Relaxed structures: Pm-3n Mo3Si(111) on P-3m1 Sb2Te(0001)

3 cells of Mo3Si(111) on 7 of Sb2Te(0001), with [2-1-1] along [5-4-10]; the film is strained by −4.6% and −4.6% in the plane and +3.7% along its normal. The learned potential PET-MAD placed the film on the substrate, for up to three pairs of terminations. DFT then relaxed up to 6 Å on each side of the interface, with the rest of the substrate held and the rest of the film rigid, and the same atoms of each slab alone.

The interface (81 Mo, 42 Sb, 27 Si and 21 Te atoms), relaxed in r2SCAN+rVV10:
171
Lattice="-2.1579 11.2126 0 -8.6315 -7.4751 0 0 0 43.2" pbc="T T F"
Te -8.631 -4.982 6.861
Te -6.473 -1.245 6.861
Te -2.158 -1.245 6.861
Te -8.631 2.493 6.861
Te -4.315 2.493 6.861
Te -6.473 6.23 6.861
Te -2.158 6.23 6.861
Sb -8.627 -2.487 8.539
Sb -4.311 -2.487 8.539
Sb -6.469 1.251 8.539
Sb -2.153 1.251 8.539
Sb -8.627 4.988 8.539
Sb -4.311 4.988 8.539
Sb -2.153 8.726 8.539
Te -6.473 -3.736 10.502
Te -8.631 0.002 10.502
Te -4.315 0.002 10.502
Te 0.001 0.002 10.502
Te -6.473 3.739 10.502
Te -2.157 3.739 10.502
Te -4.315 7.477 10.502
Sb -8.632 -4.983 12.422
Sb -6.474 -1.246 12.422
Sb -2.158 -1.246 12.422
Sb -8.632 2.492 12.422
Sb -4.316 2.492 12.422
Sb -6.474 6.229 12.422
Sb -2.158 6.229 12.422
Te -8.632 -2.492 14.112
Te -4.316 -2.492 14.112
Te -6.474 1.246 14.112
Te -2.158 1.246 14.112
Te -8.632 4.983 14.112
Te -4.316 4.983 14.112
Te -2.158 8.721 14.112
Sb -6.474 -3.737 16.663
Sb -8.632 0 16.663
Sb -4.316 0 16.663
Sb 0 0 16.663
Sb -6.474 3.738 16.663
Sb -2.158 3.737 16.663
Sb -4.316 7.475 16.663
Sb -4.304 2.484 18.147
Sb -8.579 -4.987 18.236
Sb -6.509 -1.269 18.201
Sb -2.156 -1.238 18.2
Sb -8.632 2.529 18.213
Sb -6.504 6.232 18.233
Sb -2.149 6.211 18.174
Sb -8.627 4.84 20.319
Sb -8.893 -2.279 20.381
Sb -4.029 -2.873 20.977
Sb -2.016 2.819 20.992
Sb -5.049 0.377 21.124
Sb -6.628 -3.736 21.708
Sb -4.828 3.156 21.696
Sb -2.147 8.901 21.854
Sb -8.781 -6.404 22.215
Sb -7.601 -0.018 22.206
Sb -4.593 6.331 22.235
Sb -7.859 3.909 23.211
Sb -3.428 -1.013 23.28
Sb -1.404 5.231 23.285
Mo -4.733 -3.498 23.977
Mo -5 1.259 24
Mo -2.751 2.819 23.979
Mo -7.169 -4.988 24.126
Mo -7.278 -2.173 24.077
Mo -9.05 1.525 24.076
Mo -2.834 7.494 24.131
Mo -2.979 10.331 24.102
Mo -5.226 4.122 24.156
Si -7.118 0.199 25.03
Si -0.71 1.486 25.024
Si -4.967 6.468 25.054
Mo -5.123 -1.462 25.541
Mo -8.894 -3.462 25.581
Mo -9.552 -0.706 25.633
Mo -3.118 0.597 25.594
Mo -6.72 2.764 25.632
Mo -9.444 3.56 25.614
Mo -2.993 4.788 25.615
Mo -7.402 5.512 25.592
Mo -4.555 9.002 25.639
Si -6.421 -3.533 26.317
Si -2.093 8.94 26.314
Si -4.285 2.717 26.352
Mo -7.687 -5.718 27.074
Mo -7.683 -1.35 27.081
Mo -1.226 -0.086 27.076
Mo -5.509 0.501 27.051
Mo -8.207 1.455 27.086
Mo -1.748 2.72 27.079
Mo -5.548 4.905 27.106
Mo -3.356 6.736 27.096
Mo -6.07 7.695 27.067
Si -3.546 -1.027 27.777
Si -7.865 3.946 27.792
Si -1.385 5.191 27.793
Mo -8.053 -3.841 28.527
Mo -5.874 -1.966 28.521
Mo -9.654 0.203 28.527
Mo -3.18 1.453 28.533
Mo -5.894 2.382 28.537
Mo -10.197 3.019 28.522
Mo -3.725 4.268 28.532
Mo -7.501 6.431 28.528
Mo -3.739 8.625 28.529
Si -7.137 0.205 29.271
Si -0.668 1.455 29.273
Si -4.985 6.444 29.278
Mo -4.087 -2.599 30.006
Mo -8.399 -1.967 30.007
Mo -1.926 -0.721 30.007
Mo -4.628 0.216 30.004
Mo -8.403 2.385 30.006
Mo -1.929 3.631 30.006
Mo -6.241 4.262 30.007
Mo -8.944 5.199 30.004
Mo -2.47 6.445 30.004
Si -6.425 -3.527 30.737
Si -4.268 2.703 30.737
Si -2.11 8.932 30.737
Mo -8.753 -4.456 31.465
Mo -6.062 -1.046 31.464
Mo -8.774 -0.097 31.466
Mo -2.3 1.149 31.466
Mo -6.595 1.774 31.465
Mo -10.378 3.937 31.464
Mo -3.904 5.183 31.464
Mo -6.616 6.133 31.466
Mo -4.437 8.003 31.465
Si -3.549 -1.035 32.189
Si -7.864 3.948 32.189
Si -1.391 5.194 32.189
Mo -6.952 -5.091 32.91
Mo -4.809 -3.202 32.908
Mo -7.514 -2.289 32.909
Mo -4.794 1.138 32.91
Mo -9.124 1.781 32.908
Mo -2.651 3.027 32.908
Mo -5.356 3.94 32.909
Mo -2.636 7.368 32.91
Mo -3.198 10.169 32.909
Si -7.146 0.211 33.629
Si -0.672 1.457 33.629
Si -4.988 6.44 33.629
Mo -9.004 -3.576 34.393
Mo -5.179 -1.271 34.396
Mo -9.409 -0.753 34.395
Mo -2.936 0.493 34.395
Mo -6.847 2.653 34.393
Mo -9.494 3.713 34.396
Mo -3.021 4.959 34.396
Mo -7.251 5.476 34.395
Mo -4.689 8.882 34.393
Si -6.423 -3.528 35.016
Si -4.265 2.701 35.016
Si -2.107 8.931 35.016
Mo -7.711 -5.578 35.787
Mo -7.563 -1.398 35.789
Mo -1.089 -0.152 35.789
Mo -5.553 0.652 35.787
Mo -8.322 1.372 35.79
Mo -1.848 2.618 35.79
Mo -5.405 4.831 35.789
Mo -3.395 6.881 35.787
Mo -6.164 7.601 35.79
Si -3.546 -1.036 36.433
Si -7.862 3.948 36.433
Si -1.388 5.194 36.433

The strained slab of Pm-3n Mo3Si(111) alone (81 Mo and 27 Si atoms), relaxed in r2SCAN+rVV10:
108
Lattice="-2.1579 11.2126 0 -8.6315 -7.4751 0 0 0 25.6" pbc="T T F"
Mo -7.13 -4.929 6.638
Mo -4.875 -3.465 6.63
Mo -7.273 -2.216 6.64
Mo -4.972 1.301 6.638
Mo -9.191 1.518 6.63
Mo -2.717 2.764 6.629
Mo -5.115 4.013 6.64
Mo -2.814 7.529 6.638
Mo -2.957 10.242 6.64
Si -7.15 0.202 7.375
Si -0.677 1.448 7.375
Si -4.992 6.432 7.375
Mo -8.891 -3.445 8.015
Mo -5.118 -1.451 8.024
Mo -9.589 -0.739 8.025
Mo -3.115 0.507 8.025
Mo -6.733 2.784 8.015
Mo -9.434 3.532 8.023
Mo -2.961 4.778 8.023
Mo -7.431 5.49 8.025
Mo -4.575 9.013 8.015
Si -6.43 -3.538 8.826
Si -4.272 2.692 8.826
Si -2.114 8.921 8.826
Mo -7.695 -5.761 9.517
Mo -7.724 -1.329 9.528
Mo -1.251 -0.083 9.528
Mo -5.537 0.469 9.517
Mo -8.183 1.466 9.522
Mo -1.71 2.712 9.522
Mo -5.567 4.901 9.528
Mo -3.38 6.698 9.517
Mo -6.026 7.695 9.522
Si -3.553 -1.044 10.233
Si -7.868 3.939 10.233
Si -1.395 5.185 10.233
Mo -8.063 -3.857 10.967
Mo -5.889 -1.964 10.965
Mo -9.652 0.195 10.964
Mo -3.178 1.44 10.964
Mo -5.905 2.373 10.967
Mo -10.204 3.02 10.965
Mo -3.731 4.266 10.965
Mo -7.494 6.424 10.964
Mo -3.747 8.602 10.967
Si -7.148 0.201 11.723
Si -0.674 1.446 11.723
Si -4.99 6.43 11.723
Mo -4.094 -2.609 12.443
Mo -8.406 -1.978 12.444
Mo -1.932 -0.732 12.444
Mo -4.635 0.205 12.441
Mo -8.41 2.375 12.443
Mo -1.936 3.62 12.443
Mo -6.248 4.252 12.444
Mo -8.95 5.189 12.441
Mo -2.477 6.435 12.441
Si -6.432 -3.537 13.174
Si -4.274 2.692 13.174
Si -2.116 8.922 13.174
Mo -8.759 -4.466 13.902
Mo -6.069 -1.056 13.901
Mo -8.78 -0.107 13.904
Mo -2.307 1.139 13.904
Mo -6.602 1.763 13.902
Mo -10.385 3.927 13.901
Mo -3.911 5.173 13.901
Mo -6.623 6.122 13.904
Mo -4.444 7.993 13.902
Si -3.555 -1.045 14.626
Si -7.871 3.938 14.626
Si -1.397 5.184 14.626
Mo -6.959 -5.101 15.347
Mo -4.816 -3.212 15.345
Mo -7.521 -2.299 15.346
Mo -4.801 1.128 15.347
Mo -9.131 1.771 15.345
Mo -2.658 3.017 15.345
Mo -5.363 3.93 15.346
Mo -2.643 7.358 15.347
Mo -3.205 10.159 15.346
Si -7.153 0.201 16.066
Si -0.679 1.446 16.066
Si -4.995 6.43 16.066
Mo -9.011 -3.586 16.83
Mo -5.185 -1.281 16.833
Mo -9.416 -0.763 16.832
Mo -2.942 0.482 16.832
Mo -6.853 2.643 16.83
Mo -9.501 3.703 16.833
Mo -3.028 4.948 16.833
Mo -7.258 5.466 16.832
Mo -4.695 8.872 16.83
Si -6.43 -3.538 17.453
Si -4.272 2.691 17.453
Si -2.114 8.921 17.453
Mo -7.718 -5.588 18.224
Mo -7.57 -1.409 18.226
Mo -1.096 -0.163 18.226
Mo -5.56 0.641 18.224
Mo -8.328 1.362 18.227
Mo -1.855 2.608 18.227
Mo -5.412 4.821 18.226
Mo -3.402 6.87 18.224
Mo -6.171 7.591 18.227
Si -3.553 -1.046 18.87
Si -7.869 3.938 18.87
Si -1.395 5.183 18.87

The interface (81 Mo, 42 Sb, 27 Si and 21 Te atoms), relaxed in r2SCAN+rVV10:
171
Lattice="-2.1579 11.2126 0 -8.6315 -7.4751 0 0 0 43.2" pbc="T T F"
Sb -8.627 -7.472 6.796
Sb -6.469 -3.735 6.796
Sb -8.627 0.003 6.796
Sb -4.311 0.003 6.796
Sb -6.469 3.74 6.796
Sb -2.154 3.74 6.796
Sb -4.311 7.478 6.796
Sb -8.626 -4.976 8.312
Sb -6.468 -1.238 8.312
Sb -2.152 -1.238 8.312
Sb -8.626 2.5 8.312
Sb -4.31 2.5 8.312
Sb -6.468 6.237 8.312
Sb -2.152 6.237 8.312
Sb -8.635 -2.494 10.614
Sb -4.319 -2.494 10.614
Sb -6.477 1.243 10.614
Sb -2.162 1.243 10.614
Sb -8.635 4.981 10.614
Sb -4.319 4.981 10.614
Sb -2.162 8.718 10.614
Sb -6.474 -3.737 12.127
Sb -8.632 0 12.127
Sb -4.316 0 12.127
Sb 0 0 12.127
Sb -6.474 3.738 12.127
Sb -2.158 3.737 12.127
Sb -4.316 7.475 12.127
Te -8.632 -4.983 14.678
Te -6.474 -1.246 14.678
Te -2.158 -1.246 14.678
Te -8.632 2.492 14.678
Te -4.316 2.492 14.678
Te -6.474 6.229 14.678
Te -2.158 6.229 14.678
Sb -8.632 -2.492 16.369
Sb -4.316 -2.492 16.369
Sb -6.474 1.246 16.369
Sb -2.158 1.246 16.369
Sb -8.632 4.983 16.369
Sb -4.316 4.983 16.369
Sb -2.158 8.721 16.369
Te -6.472 -3.737 18.057
Te -0.071 -0.019 18.226
Te -8.615 0.066 18.218
Te -4.265 7.436 18.213
Te -4.394 -0.002 18.522
Te -2.096 3.677 18.507
Te -6.443 3.809 18.525
Sb -2.631 -1.69 20.115
Sb -8.791 3.164 20.125
Sb -1.488 6.014 20.108
Sb -4.348 2.487 20.157
Sb -4.707 -3.548 21.244
Sb -7.177 -5.329 21.257
Sb -7.485 -2.307 21.25
Te -6.924 0.487 21.862
Te -1.247 1.237 21.87
Te -4.746 5.77 21.875
Te -2.151 8.727 22.316
Te -3.555 -1.143 23.293
Te -7.83 3.664 23.295
Te -1.528 4.954 23.296
Mo -7.789 -5.727 24.015
Mo -7.518 -1.586 24.015
Mo -6.231 7.325 24.004
Mo -0.944 -0.347 24.113
Mo -8.445 1.011 24.109
Mo -3.521 6.824 24.111
Mo -5.61 0.493 24.233
Mo -1.926 2.357 24.238
Mo -5.38 4.628 24.243
Si -6.459 -3.737 24.95
Si -4.308 2.491 25.09
Si -2.145 8.72 25.143
Mo -9.025 -3.799 25.616
Mo -5.235 -1.487 25.616
Mo -9.424 -0.984 25.618
Mo -9.53 3.534 25.625
Mo -7.292 5.289 25.618
Mo -4.755 8.654 25.628
Mo -2.981 0.263 25.656
Mo -6.899 2.459 25.658
Mo -3.038 4.752 25.655
Si -7.181 0.017 26.36
Si -0.725 1.239 26.365
Si -5.014 6.214 26.364
Mo -7.015 -5.291 27.086
Mo -4.835 -3.437 27.083
Mo -7.532 -2.479 27.073
Mo -9.158 1.584 27.135
Mo -2.662 7.151 27.133
Mo -3.248 9.953 27.13
Mo -4.821 0.928 27.16
Mo -2.693 2.827 27.158
Mo -5.398 3.716 27.156
Si -3.594 -1.258 27.825
Si -7.904 3.752 27.825
Si -1.411 4.979 27.825
Mo -8.794 -4.657 28.559
Mo -6.092 -1.264 28.566
Mo -8.809 -0.317 28.56
Mo -2.333 0.927 28.579
Mo -6.646 1.562 28.576
Mo -10.411 3.73 28.563
Mo -3.934 4.979 28.58
Mo -6.658 5.914 28.564
Mo -4.482 7.791 28.562
Si -6.462 -3.739 29.295
Si -4.304 2.491 29.336
Si -2.146 8.72 29.321
Mo -4.125 -2.809 30.047
Mo -8.432 -2.183 30.046
Mo -1.958 -0.937 30.046
Mo -4.666 0 30.044
Mo -8.441 2.175 30.047
Mo -1.967 3.421 30.047
Mo -6.274 4.046 30.046
Mo -8.982 4.983 30.044
Mo -2.509 6.229 30.044
Si -7.179 -0.002 30.777
Si -0.706 1.244 30.777
Si -5.021 6.228 30.777
Mo -8.085 -4.06 31.504
Mo -5.923 -2.171 31.506
Mo -9.687 -0.007 31.504
Mo -3.213 1.239 31.504
Mo -5.927 2.169 31.504
Mo -10.239 2.813 31.506
Mo -3.765 4.058 31.506
Mo -7.529 6.222 31.504
Mo -3.769 8.398 31.504
Si -3.583 -1.247 32.229
Si -7.899 3.736 32.229
Si -1.425 4.982 32.229
Mo -7.714 -5.933 32.95
Mo -7.732 -1.555 32.947
Mo -1.258 -0.309 32.947
Mo -5.556 0.296 32.95
Mo -8.249 1.253 32.948
Mo -1.775 2.499 32.948
Mo -5.574 4.674 32.947
Mo -3.398 6.525 32.95
Mo -6.091 7.482 32.948
Si -6.46 -3.738 33.669
Si -4.302 2.491 33.669
Si -2.144 8.72 33.669
Mo -8.92 -3.685 34.432
Mo -5.182 -1.636 34.435
Mo -9.59 -0.913 34.436
Mo -3.117 0.333 34.436
Mo -6.762 2.544 34.432
Mo -9.498 3.348 34.435
Mo -3.024 4.594 34.435
Mo -7.433 5.316 34.436
Mo -4.604 8.773 34.432
Si -7.179 -0.004 35.056
Si -0.705 1.242 35.056
Si -5.021 6.225 35.056
Mo -7.123 -5.251 35.827
Mo -4.808 -3.555 35.828
Mo -7.441 -2.408 35.83
Mo -4.966 0.978 35.827
Mo -9.123 1.428 35.828
Mo -2.65 2.674 35.828
Mo -5.283 3.821 35.83
Mo -2.808 7.207 35.827
Mo -3.125 10.05 35.83
Si -3.583 -1.25 36.473
Si -7.898 3.734 36.473
Si -1.425 4.979 36.473

The interface (81 Mo, 42 Sb, 27 Si and 21 Te atoms), relaxed in r2SCAN+rVV10:
171
Lattice="-2.1579 11.2126 0 -8.6315 -7.4751 0 0 0 43.2" pbc="T T F"
Te -8.631 -4.982 7.026
Te -6.473 -1.245 7.026
Te -2.158 -1.245 7.026
Te -8.631 2.493 7.026
Te -4.315 2.493 7.026
Te -6.473 6.23 7.026
Te -2.158 6.23 7.026
Sb -8.627 -2.487 8.705
Sb -4.311 -2.487 8.705
Sb -6.469 1.251 8.705
Sb -2.153 1.251 8.705
Sb -8.627 4.988 8.705
Sb -4.311 4.988 8.705
Sb -2.153 8.726 8.705
Te -6.473 -3.736 10.668
Te -8.631 0.002 10.668
Te -4.315 0.002 10.668
Te 0.001 0.002 10.668
Te -6.473 3.739 10.668
Te -2.157 3.739 10.668
Te -4.315 7.477 10.668
Sb -8.632 -4.983 12.587
Sb -6.474 -1.246 12.587
Sb -2.158 -1.246 12.587
Sb -8.632 2.492 12.587
Sb -4.316 2.492 12.587
Sb -6.474 6.229 12.587
Sb -2.158 6.229 12.587
Te -8.632 -2.492 14.278
Te -4.316 -2.492 14.278
Te -6.474 1.246 14.278
Te -2.158 1.246 14.278
Te -8.632 4.983 14.278
Te -4.316 4.983 14.278
Te -2.158 8.721 14.278
Sb -6.474 -3.737 16.829
Sb -8.632 0 16.829
Sb -4.316 0 16.829
Sb 0 0 16.829
Sb -6.474 3.738 16.829
Sb -2.158 3.737 16.829
Sb -4.316 7.475 16.829
Sb -8.602 -5.015 18.368
Sb -6.467 -1.202 18.37
Sb -2.16 -1.245 18.36
Sb -8.645 2.484 18.373
Sb -4.307 2.484 18.369
Sb -6.474 6.242 18.369
Sb -2.206 6.215 18.367
Sb -8.643 -2.493 20.102
Sb -6.601 1.244 20.537
Sb -4.266 4.904 20.535
Sb -8.605 5.08 20.533
Sb -4.296 -2.337 21.805
Sb -2.063 1.135 21.808
Sb -2.327 8.679 21.815
Sb -6.865 -3.724 22.016
Sb -8.47 -0.33 22.02
Sb -1.974 4.061 22.02
Sb -6.495 3.749 22.277
Sb -4.723 0.679 22.696
Sb -10.032 3.746 22.697
Sb -4.719 6.808 22.694
Si -5.061 -3.731 24.215
Si -9.37 1.246 24.213
Si -2.894 2.497 24.212
Mo -3.854 -1.389 24.543
Mo -1.482 0.28 24.542
Mo -7.699 -3.842 24.647
Mo -1.671 4.839 24.648
Mo -3.37 8.596 24.554
Mo -7.961 -0.997 24.651
Mo -5.55 2.398 24.665
Mo -8.132 3.593 24.666
Mo -5.806 5.232 24.664
Si -7.949 -6.225 25.546
Si -5.774 -0.012 25.547
Si -3.61 6.241 25.551
Mo -6.217 -2.548 26.136
Mo -9.825 -0.349 26.129
Mo -3.369 0.89 26.132
Mo -10.528 2.457 26.13
Mo -1.287 2.9 26.128
Mo -4.054 3.706 26.15
Mo -5.599 7.872 26.136
Mo -7.747 1.642 26.156
Mo -7.689 5.87 26.152
Si -2.18 -1.247 26.82
Si -8.654 -2.49 26.909
Si -6.497 3.74 26.937
Mo -7.397 -4.678 27.633
Mo -4.693 -1.26 27.62
Mo -7.389 -0.304 27.635
Mo -0.94 0.938 27.612
Mo -5.221 1.55 27.625
Mo -9.029 3.727 27.634
Mo -2.545 4.986 27.641
Mo -5.238 5.937 27.626
Mo -3.068 7.795 27.617
Si -5.058 -3.737 28.323
Si -9.374 1.245 28.326
Si -2.898 2.493 28.321
Mo -9.195 -4.063 29.089
Mo -7.022 -2.174 29.092
Mo -9.74 -1.233 29.087
Mo -3.265 0.005 29.07
Mo -7.039 2.171 29.087
Mo -4.862 4.053 29.087
Mo -7.581 4.997 29.083
Mo -4.873 8.407 29.074
Mo -2.713 10.287 29.076
Si -7.93 -6.228 29.827
Si -5.772 0.001 29.827
Si -3.614 6.23 29.827
Mo -6.677 -4.047 30.557
Mo -4.515 -2.176 30.56
Mo -8.286 -0.003 30.559
Mo -1.812 1.243 30.559
Mo -4.52 2.182 30.557
Mo -8.831 2.808 30.56
Mo -2.357 4.054 30.56
Mo -6.128 6.226 30.559
Mo -2.362 8.411 30.557
Si -8.653 -2.492 31.271
Si -2.179 -1.246 31.271
Si -6.495 3.737 31.271
Mo -9.015 -4.97 32.017
Mo -6.322 -1.569 32.018
Mo -4.142 0.312 32.016
Mo -6.857 1.259 32.017
Mo -10.637 3.414 32.018
Mo -4.164 4.66 32.018
Mo -8.457 5.295 32.016
Mo -1.984 6.541 32.016
Mo -4.699 7.488 32.017
Si -5.055 -3.738 32.741
Si -9.371 1.246 32.741
Si -2.897 2.492 32.741
Mo -7.556 -3.713 33.461
Mo -3.782 -1.582 33.46
Mo -8.141 -0.933 33.458
Mo -1.668 0.313 33.458
Mo -5.398 2.516 33.461
Mo -8.097 3.401 33.46
Mo -1.624 4.647 33.46
Mo -5.984 5.296 33.458
Mo -3.24 8.745 33.461
Si -7.933 -6.231 34.121
Si -5.775 -0.002 34.121
Si -3.617 6.228 34.121
Mo -6.062 -2.453 34.941
Mo -9.979 -0.274 34.941
Mo -3.506 0.972 34.941
Mo -7.753 1.477 34.94
Mo -10.378 2.531 34.941
Mo -1.279 2.723 34.94
Mo -3.904 3.776 34.941
Mo -7.821 5.956 34.941
Mo -5.595 7.706 34.94
Si -8.644 -2.491 35.598
Si -2.171 -1.246 35.598
Si -6.486 3.738 35.598
Mo -7.607 -4.677 36.27
Mo -4.577 -1.064 36.267
Mo -7.283 -0.496 36.268
Mo -0.809 0.75 36.268
Mo -5.449 1.552 36.27
Mo -8.892 3.919 36.267
Mo -2.419 5.165 36.267
Mo -5.125 5.733 36.268
Mo -3.291 7.781 36.27

The strained slab of Pm-3n Mo3Si(111) alone (81 Mo and 27 Si atoms), relaxed in r2SCAN+rVV10:
108
Lattice="-2.1579 11.2126 0 -8.6315 -7.4751 0 0 0 25.6" pbc="T T F"
Si -5.063 -3.735 6.724
Si -9.379 1.249 6.724
Si -2.905 2.495 6.724
Mo -7.715 -3.82 7.319
Mo -3.817 -1.405 7.318
Mo -7.997 -1.006 7.315
Mo -1.524 0.24 7.315
Mo -5.557 2.409 7.319
Mo -8.133 3.578 7.318
Mo -1.659 4.824 7.318
Mo -5.84 5.223 7.315
Mo -3.399 8.639 7.319
Si -7.948 -6.228 8.095
Si -5.79 0.001 8.095
Si -3.632 6.23 8.095
Mo -6.22 -2.55 8.732
Mo -9.838 -0.339 8.735
Mo -3.364 0.906 8.735
Mo -7.782 1.653 8.736
Mo -10.535 2.433 8.732
Mo -1.308 2.898 8.736
Mo -4.062 3.679 8.732
Mo -7.68 5.89 8.735
Mo -5.624 7.882 8.736
Si -8.665 -2.49 9.498
Si -2.191 -1.244 9.498
Si -6.507 3.739 9.498
Mo -7.397 -4.681 10.23
Mo -4.726 -1.246 10.236
Mo -7.404 -0.294 10.23
Mo -0.931 0.952 10.229
Mo -5.24 1.548 10.23
Mo -9.041 3.738 10.236
Mo -2.568 4.984 10.236
Mo -5.247 5.935 10.229
Mo -3.082 7.777 10.23
Si -5.069 -3.734 10.917
Si -9.385 1.249 10.917
Si -2.911 2.495 10.917
Mo -9.208 -4.059 11.68
Mo -7.035 -2.173 11.68
Mo -9.754 -1.233 11.675
Mo -3.281 0.012 11.675
Mo -7.05 2.17 11.68
Mo -4.877 4.057 11.68
Mo -7.596 4.996 11.675
Mo -4.892 8.4 11.68
Mo -2.719 10.286 11.68
Si -7.944 -6.227 12.428
Si -5.786 0.002 12.428
Si -3.628 6.231 12.428
Mo -6.691 -4.046 13.158
Mo -4.529 -2.175 13.161
Mo -8.299 -0.002 13.16
Mo -1.826 1.244 13.16
Mo -4.533 2.183 13.158
Mo -8.844 2.809 13.161
Mo -2.371 4.055 13.161
Mo -6.141 6.227 13.16
Mo -2.376 8.412 13.158
Si -8.666 -2.491 13.872
Si -2.193 -1.245 13.872
Si -6.509 3.738 13.872
Mo -9.028 -4.969 14.618
Mo -6.336 -1.568 14.619
Mo -4.155 0.313 14.617
Mo -6.871 1.26 14.618
Mo -10.651 3.415 14.619
Mo -4.178 4.661 14.619
Mo -8.471 5.296 14.617
Mo -1.997 6.542 14.617
Mo -4.713 7.489 14.618
Si -5.069 -3.737 15.342
Si -9.385 1.247 15.342
Si -2.911 2.493 15.342
Mo -7.569 -3.712 16.062
Mo -3.795 -1.581 16.061
Mo -8.155 -0.932 16.059
Mo -1.681 0.314 16.059
Mo -5.411 2.517 16.062
Mo -8.111 3.402 16.061
Mo -1.638 4.648 16.061
Mo -5.997 5.297 16.059
Mo -3.254 8.746 16.062
Si -7.947 -6.23 16.722
Si -5.789 -0.001 16.722
Si -3.631 6.229 16.722
Mo -6.076 -2.452 17.542
Mo -9.993 -0.273 17.542
Mo -3.52 0.973 17.542
Mo -7.767 1.478 17.541
Mo -10.392 2.532 17.542
Mo -1.293 2.724 17.541
Mo -3.918 3.777 17.542
Mo -7.835 5.957 17.542
Mo -5.609 7.707 17.541
Si -8.658 -2.49 18.199
Si -2.184 -1.245 18.199
Si -6.5 3.739 18.199
Mo -7.621 -4.676 18.871
Mo -4.59 -1.063 18.868
Mo -7.297 -0.495 18.869
Mo -0.823 0.751 18.869
Mo -5.463 1.553 18.871
Mo -8.906 3.92 18.868
Mo -2.433 5.166 18.868
Mo -5.139 5.734 18.869
Mo -3.305 7.782 18.871
